Relaxed structures: Pm-3m RuAl(110) on Pna21 BeSiN2(010)

6 cells of RuAl(110) on 3 of BeSiN2(010), with [1-11] along [100]; the film is strained by −3.7% and −4.0% in the plane and +2.8% along its normal. The learned potential PET-MAD placed the film on the substrate, for up to three pairs of terminations. DFT then relaxed up to 6 Å on each side of the interface, with the rest of the substrate held and the rest of the film rigid, and the same atoms of each slab alone.

The interface (36 Al, 36 Be, 72 N, 36 Ru and 36 Si atoms), relaxed in r2SCAN+rVV10:
216
Lattice="0 4.9695 0 -14.0166 0 0 0 0 43.2" pbc="T T F"
N -13.432 2.895 7.321
N -8.76 2.895 7.321
N -4.087 2.895 7.321
N -11.046 4.52 7.387
N -6.373 4.52 7.387
N -1.701 4.52 7.387
Si -11.831 3.055 7.55
Si -7.159 3.055 7.55
Si -2.487 3.055 7.55
Be -9.44 4.339 7.543
Be -4.768 4.339 7.543
Be -0.096 4.339 7.543
Si -11.676 0.424 8.733
Si -7.004 0.424 8.733
Si -2.332 0.424 8.733
Be -14.013 2.042 8.661
N -11.097 2.042 8.71
Be -9.341 2.042 8.661
N -6.425 2.042 8.71
Be -4.668 2.042 8.661
N -1.753 2.042 8.71
N -13.422 0.374 8.761
N -8.75 0.374 8.761
N -4.078 0.374 8.761
N -13.448 2.905 10.213
Be -11.687 2.905 10.235
N -8.776 2.905 10.213
Be -7.014 2.905 10.235
N -4.103 2.905 10.213
Be -2.342 2.905 10.235
Si -14.013 4.543 10.204
Si -9.341 4.543 10.204
Si -4.669 4.543 10.204
N -11.092 4.585 10.178
N -6.42 4.585 10.178
N -1.748 4.585 10.178
N -13.452 0.425 11.606
Be -11.679 0.41 11.619
N -8.78 0.425 11.606
Be -7.007 0.41 11.619
N -4.108 0.425 11.606
Be -2.335 0.41 11.619
Si -14.014 2.063 11.62
N -11.09 2.091 11.637
Si -9.342 2.063 11.62
N -6.418 2.091 11.637
Si -4.669 2.063 11.62
N -1.746 2.091 11.637
N -13.426 2.878 13.038
N -8.754 2.878 13.038
N -4.082 2.878 13.038
Si -11.678 2.907 13.055
Si -7.006 2.907 13.055
Si -2.333 2.907 13.055
N -11.116 4.547 13.073
N -6.444 4.547 13.073
N -1.772 4.547 13.073
Be -14.015 4.559 13.056
Be -9.343 4.559 13.056
Be -4.671 4.559 13.056
N -13.426 0.394 14.507
Si -11.678 0.422 14.489
N -8.754 0.394 14.507
Si -7.006 0.422 14.489
N -4.082 0.394 14.507
Si -2.333 0.422 14.489
Be -14.015 2.075 14.488
N -11.116 2.062 14.472
Be -9.343 2.075 14.488
N -6.444 2.062 14.472
Be -4.671 2.075 14.488
N -1.772 2.062 14.472
N -13.452 2.907 15.942
Be -11.679 2.895 15.926
N -8.78 2.907 15.942
Be -7.007 2.895 15.926
N -4.108 2.907 15.942
Be -2.335 2.895 15.926
Si -14.014 4.548 15.925
Si -9.342 4.548 15.925
Si -4.669 4.548 15.925
N -11.09 4.576 15.907
N -6.418 4.576 15.907
N -1.746 4.576 15.907
N -13.452 0.422 17.341
N -8.78 0.422 17.341
N -4.108 0.422 17.341
Be -11.679 0.41 17.358
Be -7.007 0.41 17.358
Be -2.335 0.41 17.358
Si -14.014 2.063 17.359
N -11.09 2.091 17.376
Si -9.342 2.063 17.359
N -6.418 2.091 17.376
Si -4.669 2.063 17.359
N -1.746 2.091 17.376
N -13.423 2.874 18.785
Si -11.671 2.904 18.809
N -8.758 2.879 18.784
Si -7.008 2.908 18.797
N -4.083 2.885 18.771
Si -2.334 2.909 18.785
N -11.114 4.549 18.811
N -6.44 4.548 18.801
N -1.768 4.547 18.796
Be -14.011 4.555 18.789
Be -9.344 4.56 18.787
Be -4.669 4.56 18.787
N -13.428 0.383 20.234
Si -11.678 0.425 20.227
N -8.756 0.396 20.218
Si -7.008 0.425 20.206
N -4.082 0.41 20.226
Si -2.332 0.428 20.2
Be -14.014 2.062 20.23
N -11.117 2.067 20.238
N -6.451 2.067 20.22
Be -4.676 2.082 20.218
N -1.761 2.063 20.187
Be -9.345 2.074 20.254
N -4.105 2.934 21.632
Be -2.361 2.909 21.645
Si -9.34 4.558 21.642
N -6.41 4.578 21.633
N -1.743 4.554 21.619
N -13.436 2.918 21.743
N -8.76 2.936 21.731
Be -7.014 2.905 21.711
Si 0 4.53 21.655
N -11.079 4.578 21.651
Si -4.667 4.566 21.654
Be -11.678 2.901 21.779
Be -2.418 0.51 22.862
Be -7.032 0.554 22.892
N -1.792 2.012 22.937
N -13.375 0.475 22.952
Be -11.723 0.495 22.965
N -8.709 0.486 22.96
N -4.042 0.452 23.027
Si -0.107 2.011 23.07
Si -4.603 2.157 23.11
N -11.057 2.091 23.198
Si -9.313 2.131 23.207
N -6.345 2.05 23.17
Al -6.448 3.208 24.762
Al -8.708 4.92 24.821
Ru -4.088 4.014 24.904
Ru -1.68 2.314 25.027
Ru -13.398 0.533 25.092
Al -11.094 1.362 25.149
Ru -10.979 3.811 25.098
Ru -6.427 0.726 25.263
Al -13.362 3.063 25.383
Al -1.731 4.762 25.401
Al -4.035 1.552 25.466
Ru -8.744 2.459 25.501
Ru -9.835 0.612 27.241
Ru -7.509 3.909 27.194
Al -0.519 1.459 27.316
Al -2.885 3.183 27.311
Al -12.178 4.711 27.302
Al -5.176 4.853 27.313
Ru -2.855 0.699 27.412
Ru -12.195 2.204 27.375
Ru -5.247 2.417 27.383
Ru -0.523 3.938 27.397
Al -7.491 1.397 27.49
Al -9.942 3.139 27.526
Ru -6.337 0.629 29.537
Ru -13.367 0.65 29.509
Al -11.013 1.454 29.525
Al -4.034 1.505 29.54
Ru -8.69 2.287 29.538
Ru -1.689 2.303 29.516
Al -13.374 3.128 29.539
Ru -11.056 3.96 29.543
Ru -4.022 3.982 29.511
Al -8.694 4.768 29.491
Al -6.373 3.13 29.557
Al -1.683 4.786 29.556
Ru -9.864 0.646 31.706
Ru -2.856 0.646 31.706
Al -7.529 1.474 31.692
Al -0.521 1.474 31.692
Ru -12.2 2.303 31.706
Ru -5.192 2.303 31.706
Al -9.865 3.131 31.692
Al -2.857 3.131 31.692
Ru -7.528 3.959 31.706
Ru -0.52 3.959 31.706
Al -12.201 4.787 31.692
Al -5.193 4.787 31.692
Ru -13.37 0.643 33.838
Ru -6.362 0.643 33.838
Ru -8.698 2.3 33.838
Ru -1.689 2.3 33.838
Ru -11.034 3.956 33.838
Ru -4.025 3.956 33.838
Al -11.034 1.473 33.857
Al -4.025 1.473 33.857
Al -13.37 3.129 33.857
Al -6.362 3.129 33.857
Al -8.698 4.785 33.857
Al -1.689 4.785 33.857
Ru -9.866 0.642 36.002
Ru -2.858 0.642 36.002
Al -7.53 1.471 35.978
Al -0.522 1.471 35.978
Ru -12.202 2.298 36.002
Ru -5.194 2.298 36.002
Al -9.866 3.127 35.978
Al -2.858 3.127 35.978
Ru -7.53 3.955 36.002
Ru -0.521 3.955 36.002
Al -12.202 4.784 35.978
Al -5.194 4.784 35.978

The strained slab of Pm-3m RuAl(110) alone (36 Al and 36 Ru atoms), relaxed in r2SCAN+rVV10:
72
Lattice="0 4.9695 0 -14.0166 0 0 0 0 24" pbc="T T F"
Ru -13.352 0.657 6.598
Ru -6.343 0.656 6.598
Al -11.016 1.483 6.594
Al -4.007 1.484 6.594
Ru -8.68 2.313 6.599
Ru -1.671 2.312 6.599
Al -13.352 3.142 6.595
Al -6.344 3.14 6.595
Ru -11.015 3.968 6.598
Ru -4.008 3.969 6.598
Al -8.679 4.798 6.595
Al -1.671 4.796 6.595
Ru -9.848 0.655 8.748
Ru -2.84 0.655 8.747
Ru -12.184 2.312 8.747
Ru -5.176 2.312 8.747
Ru -7.512 3.968 8.748
Ru -0.503 3.968 8.748
Al -7.512 1.484 8.763
Al -0.503 1.484 8.764
Al -9.848 3.14 8.763
Al -2.84 3.14 8.763
Al -12.184 4.797 8.763
Al -5.176 4.797 8.763
Ru -13.352 0.655 10.908
Ru -6.344 0.655 10.908
Al -11.016 1.484 10.907
Al -4.008 1.484 10.907
Ru -8.68 2.312 10.908
Ru -1.672 2.312 10.908
Al -13.352 3.14 10.907
Al -6.344 3.14 10.907
Ru -11.016 3.969 10.908
Ru -4.008 3.969 10.908
Al -8.68 4.797 10.907
Al -1.671 4.797 10.907
Ru -9.847 0.656 13.085
Ru -2.839 0.656 13.085
Al -7.512 1.484 13.071
Al -0.504 1.484 13.071
Ru -12.183 2.312 13.085
Ru -5.175 2.312 13.085
Al -9.848 3.141 13.071
Al -2.84 3.141 13.071
Ru -7.511 3.969 13.085
Ru -0.503 3.969 13.085
Al -12.184 4.797 13.071
Al -5.176 4.797 13.071
Ru -13.353 0.653 15.217
Ru -6.344 0.653 15.217
Al -11.017 1.483 15.236
Al -4.008 1.483 15.236
Ru -8.68 2.31 15.217
Ru -1.672 2.31 15.217
Al -13.353 3.139 15.236
Al -6.344 3.139 15.236
Ru -11.017 3.966 15.217
Ru -4.008 3.966 15.217
Al -8.68 4.795 15.236
Al -1.672 4.795 15.236
Ru -9.849 0.652 17.381
Ru -2.84 0.652 17.381
Al -7.513 1.481 17.357
Al -0.504 1.481 17.357
Ru -12.185 2.308 17.381
Ru -5.176 2.308 17.381
Al -9.849 3.137 17.357
Al -2.841 3.137 17.357
Ru -7.513 3.965 17.381
Ru -0.504 3.965 17.381
Al -12.185 4.794 17.357
Al -5.177 4.794 17.357

The interface (36 Al, 36 Be, 72 N, 36 Ru and 36 Si atoms), relaxed in r2SCAN+rVV10:
216
Lattice="0 4.9695 0 -14.0166 0 0 0 0 43.2" pbc="T T F"
N -11.029 2.101 7.329
N -6.357 2.101 7.329
N -1.684 2.101 7.329
N -13.398 0.455 7.394
N -8.725 0.455 7.394
N -4.053 0.455 7.394
Be -9.466 1.942 7.538
Be -4.794 1.942 7.538
Be -0.122 1.942 7.538
Si -11.762 0.672 7.582
Si -7.089 0.672 7.582
Si -2.417 0.672 7.582
Be -11.666 2.931 8.683
Be -6.993 2.931 8.683
Be -2.321 2.931 8.683
Si -14.007 4.538 8.736
Si -9.334 4.538 8.736
Si -4.662 4.538 8.736
N -11.081 4.565 8.725
N -6.409 4.565 8.725
N -1.736 4.565 8.725
N -13.445 2.904 8.774
N -8.773 2.904 8.774
N -4.101 2.904 8.774
N -13.457 0.411 10.184
Be -11.682 0.413 10.242
N -8.784 0.411 10.184
Be -7.01 0.413 10.242
N -4.112 0.411 10.184
Be -2.338 0.413 10.242
Si -14.013 2.058 10.208
N -11.086 2.089 10.221
Si -9.341 2.058 10.208
N -6.414 2.089 10.221
Si -4.669 2.058 10.208
N -1.741 2.089 10.221
N -13.423 2.878 11.615
Si -11.678 2.907 11.63
N -8.751 2.878 11.615
Si -7.006 2.907 11.63
N -4.079 2.878 11.615
Si -2.333 2.907 11.63
N -11.116 4.547 11.647
N -6.444 4.547 11.647
N -1.772 4.547 11.647
Be -14.015 4.559 11.631
Be -9.343 4.559 11.631
Be -4.671 4.559 11.631
N -11.116 2.062 13.046
N -6.444 2.062 13.046
N -1.772 2.062 13.046
N -13.426 0.394 13.081
Si -11.678 0.422 13.064
N -8.754 0.394 13.081
Si -7.006 0.422 13.064
N -4.082 0.394 13.081
Si -2.333 0.422 13.064
Be -14.015 2.075 13.063
Be -9.343 2.075 13.063
Be -4.671 2.075 13.063
N -13.452 2.907 14.517
Be -11.679 2.895 14.5
N -8.78 2.907 14.517
Be -7.007 2.895 14.5
N -4.108 2.907 14.517
Be -2.335 2.895 14.5
Si -14.014 4.548 14.499
Si -9.342 4.548 14.499
Si -4.669 4.548 14.499
N -11.09 4.576 14.482
N -6.418 4.576 14.482
N -1.746 4.576 14.482
N -13.452 0.422 15.915
Be -11.679 0.41 15.932
N -8.78 0.422 15.915
Be -7.007 0.41 15.932
N -4.108 0.422 15.915
Be -2.335 0.41 15.932
Si -14.014 2.063 15.933
Si -9.342 2.063 15.933
Si -4.669 2.063 15.933
N -11.09 2.091 15.95
N -6.418 2.091 15.95
N -1.746 2.091 15.95
N -13.426 2.878 17.351
Si -11.678 2.907 17.368
N -8.754 2.878 17.351
Si -7.006 2.907 17.368
N -4.082 2.878 17.351
Si -2.333 2.907 17.368
N -11.116 4.547 17.386
N -6.444 4.547 17.386
N -1.772 4.547 17.386
Be -14.015 4.559 17.369
Be -9.343 4.559 17.369
Be -4.671 4.559 17.369
N -13.424 0.39 18.816
Si -11.676 0.418 18.811
N -8.755 0.392 18.818
Si -7.004 0.42 18.808
N -4.081 0.4 18.806
Si -2.33 0.426 18.799
Be -14.013 2.071 18.801
N -11.118 2.061 18.79
Be -9.346 2.071 18.796
N -6.443 2.059 18.777
Be -4.671 2.074 18.782
N -1.766 2.065 18.785
N -8.786 2.896 20.235
Be -7.011 2.891 20.222
N -4.1 2.907 20.207
Be -2.334 2.906 20.232
Si -14.014 4.542 20.232
Si -9.338 4.539 20.231
Si -4.667 4.544 20.214
N -11.088 4.568 20.235
N -6.416 4.564 20.223
N -1.743 4.579 20.209
N -13.458 2.898 20.257
Be -11.684 2.889 20.251
N -13.418 0.429 21.64
N -4.099 0.439 21.632
N -6.407 2.061 21.63
Si -4.678 2.056 21.611
Be -11.677 0.411 21.712
N -8.763 0.419 21.654
Be -7.003 0.397 21.735
Be -2.33 0.444 21.687
Si -0.016 2.05 21.679
N -11.075 2.061 21.721
Si -9.328 2.054 21.664
N -1.757 2.075 21.714
N -4.088 3.015 22.893
Be -4.766 4.518 22.918
N -13.419 2.907 23.038
N -8.662 2.937 22.985
Si -2.382 3.032 23.047
Be -9.364 4.473 22.968
Be -0.06 4.541 22.967
N -1.672 4.554 22.967
Si -11.706 2.898 23.121
Si -6.916 2.865 23.082
N -11.013 4.512 23.169
N -6.395 4.547 23.172
Al -11.007 0.688 24.817
Al -8.69 2.393 24.877
Ru -6.41 1.403 24.99
Ru -13.281 1.622 25.014
Ru -3.895 2.992 25.023
Ru -1.607 4.814 25.043
Al -6.227 3.905 25.245
Ru -10.913 3.208 25.256
Al -3.978 0.556 25.36
Al -1.583 2.287 25.418
Al -13.286 4.106 25.387
Ru -8.661 4.946 25.497
Ru -9.781 1.39 27.216
Al -0.414 0.7 27.329
Al -5.14 2.212 27.263
Al -12.129 2.368 27.32
Ru -7.477 3.068 27.267
Al -2.764 3.935 27.301
Ru -2.784 1.445 27.384
Ru -0.425 3.191 27.401
Ru -5.109 4.684 27.37
Ru -12.074 4.892 27.364
Al -7.369 0.614 27.492
Al -9.796 3.868 27.506
Al -10.939 0.634 29.542
Al -3.936 0.624 29.538
Ru -13.282 1.488 29.512
Ru -6.25 1.464 29.525
Al -8.612 2.274 29.495
Al -1.605 2.289 29.537
Ru -10.97 3.102 29.532
Ru -3.94 3.112 29.497
Al -6.293 3.931 29.519
Al -13.278 3.981 29.533
Ru -8.617 4.765 29.539
Ru -1.606 4.774 29.512
Al -7.445 0.636 31.685
Al -0.437 0.636 31.685
Ru -9.782 1.465 31.7
Ru -2.774 1.465 31.7
Al -12.118 2.293 31.685
Al -5.109 2.293 31.685
Ru -7.446 3.121 31.7
Ru -0.438 3.121 31.7
Al -9.781 3.949 31.685
Al -2.773 3.949 31.685
Ru -12.118 4.778 31.7
Ru -5.11 4.778 31.7
Ru -13.285 1.462 33.832
Ru -6.277 1.462 33.832
Ru -10.949 3.118 33.832
Ru -3.941 3.118 33.832
Ru -8.613 4.775 33.832
Ru -1.605 4.775 33.832
Al -10.949 0.635 33.85
Al -3.941 0.635 33.85
Al -8.613 2.291 33.85
Al -1.605 2.291 33.85
Al -13.285 3.948 33.85
Al -6.277 3.948 33.85
Al -7.444 0.633 35.972
Al -0.436 0.633 35.972
Ru -9.781 1.46 35.995
Ru -2.772 1.46 35.995
Al -12.117 2.289 35.972
Al -5.108 2.289 35.972
Ru -7.444 3.117 35.995
Ru -0.436 3.117 35.995
Al -9.781 3.946 35.972
Al -2.772 3.946 35.972
Ru -12.117 4.773 35.995
Ru -5.108 4.773 35.995
